Relaxed surfaces of La5As3S4Ba2 (I4/mmm)

Miller indices refer to the conventional cell with roughly a = 4.4 Å, c = 43.3 Å. A slab's termination, or an adsorbate's site, needn't be the most stable one. Unless it was free, the lattice is the bulk crystal's, which may come from another functional.

A (001) slab with Ba2S2 beyond the crystal's formula (3 As, 4 Ba, 5 La and 6 S atoms), relaxed in r2SCAN:
18
Lattice="4.3604 0 0 0 4.3604 0 0 0 40.7915" pbc="T T F"
S 0 0 7.985
Ba 2.18 2.18 8.013
Ba 0 0 11.176
S 2.18 2.18 11.278
S 0 0 14.315
La 2.18 2.18 14.314
La 0 0 17.347
As 2.18 2.18 17.278
As 0 0 20.396
La 2.18 2.18 20.396
La 0 0 23.444
As 2.18 2.18 23.514
S 0 0 26.477
La 2.18 2.18 26.477
S 2.18 2.18 29.513
Ba 0 0 29.616
S 0 0 32.806
Ba 2.18 2.18 32.779

A (001) slab with Ba2La2S4 beyond the crystal's formula (3 As, 4 Ba, 7 La and 8 S atoms), relaxed in r2SCAN:
22
Lattice="4.3604 0 0 0 4.3604 0 0 0 46.7846" pbc="T T F"
S 0 0 7.88
La 2.18 2.18 8.117
S 2.18 2.18 10.92
Ba 0 0 11.045
Ba 2.18 2.18 14.164
S 0 0 14.326
La 0 0 17.302
S 2.18 2.18 17.309
As 0 0 20.27
La 2.18 2.18 20.349
La 0 0 23.392
As 2.18 2.18 23.392
La 2.18 2.18 26.435
As 0 0 26.514
La 0 0 29.482
S 2.18 2.18 29.476
S 0 0 32.459
Ba 2.18 2.18 32.621
Ba 0 0 35.74
S 2.18 2.18 35.865
La 2.18 2.18 38.668
S 0 0 38.904

A (001) slab (3 As, 2 Ba, 5 La and 4 S atoms), relaxed in r2SCAN:
14
Lattice="4.3604 0 0 0 4.3604 0 0 0 34.2366" pbc="T T F"
Ba 0 0 7.953
S 2.18 2.18 8.05
S 0 0 11.018
La 2.18 2.18 11.049
As 2.18 2.18 14.006
La 0 0 14.076
As 0 0 17.118
La 2.18 2.18 17.118
La 0 0 20.16
As 2.18 2.18 20.23
S 0 0 23.219
La 2.18 2.18 23.187
S 2.18 2.18 26.187
Ba 0 0 26.283

A (001) slab with As3Ba2La5S2 beyond the crystal's formula (12 As, 8 Ba, 20 La and 14 S atoms), relaxed in r2SCAN:
54
Lattice="4.3604 0 0 0 8.7207 0 0 0 55.8099" pbc="T T F"
Ba 0 4.374 7.929
Ba 0 8.707 7.929
S 2.18 6.541 8.073
S 0 0 11.014
S 0 4.36 11.014
La 2.18 6.541 11.04
La 2.18 2.18 11.09
As 2.18 2.18 14.002
As 2.18 6.541 14.017
La 0 4.371 14.057
La 0 8.71 14.056
As 0 0.001 17.117
La 2.18 2.18 17.109
As 0 4.36 17.117
La 2.18 6.541 17.106
La 0 -0.001 20.158
As 2.18 2.18 20.232
La 0 4.361 20.158
As 2.18 6.541 20.235
S 0 0 23.195
La 2.18 2.18 23.202
S 0 4.36 23.195
La 2.18 6.541 23.203
S 2.18 2.18 26.193
S 2.18 6.541 26.194
Ba 0 0 26.336
Ba 0 4.36 26.336
Ba 2.18 2.18 29.474
Ba 2.18 6.541 29.474
S 0 0 29.617
S 0 4.36 29.616
La 0 0 32.608
S 2.18 2.18 32.615
La 0 4.36 32.607
S 2.18 6.541 32.615
As 0 0 35.578
As 0 4.36 35.575
La 2.18 2.181 35.652
La 2.18 6.539 35.652
La 0 0 38.701
As 2.18 2.179 38.693
La 0 4.36 38.704
As 2.18 6.541 38.693
As 0 0 41.808
La 2.18 2.191 41.753
As 0 4.36 41.793
La 2.18 6.53 41.753
La 0 0 44.72
S 2.18 2.18 44.796
La 0 4.36 44.77
S 2.18 6.54 44.796
S 0 4.36 47.737
Ba 2.18 2.194 47.881
Ba 2.18 6.527 47.881
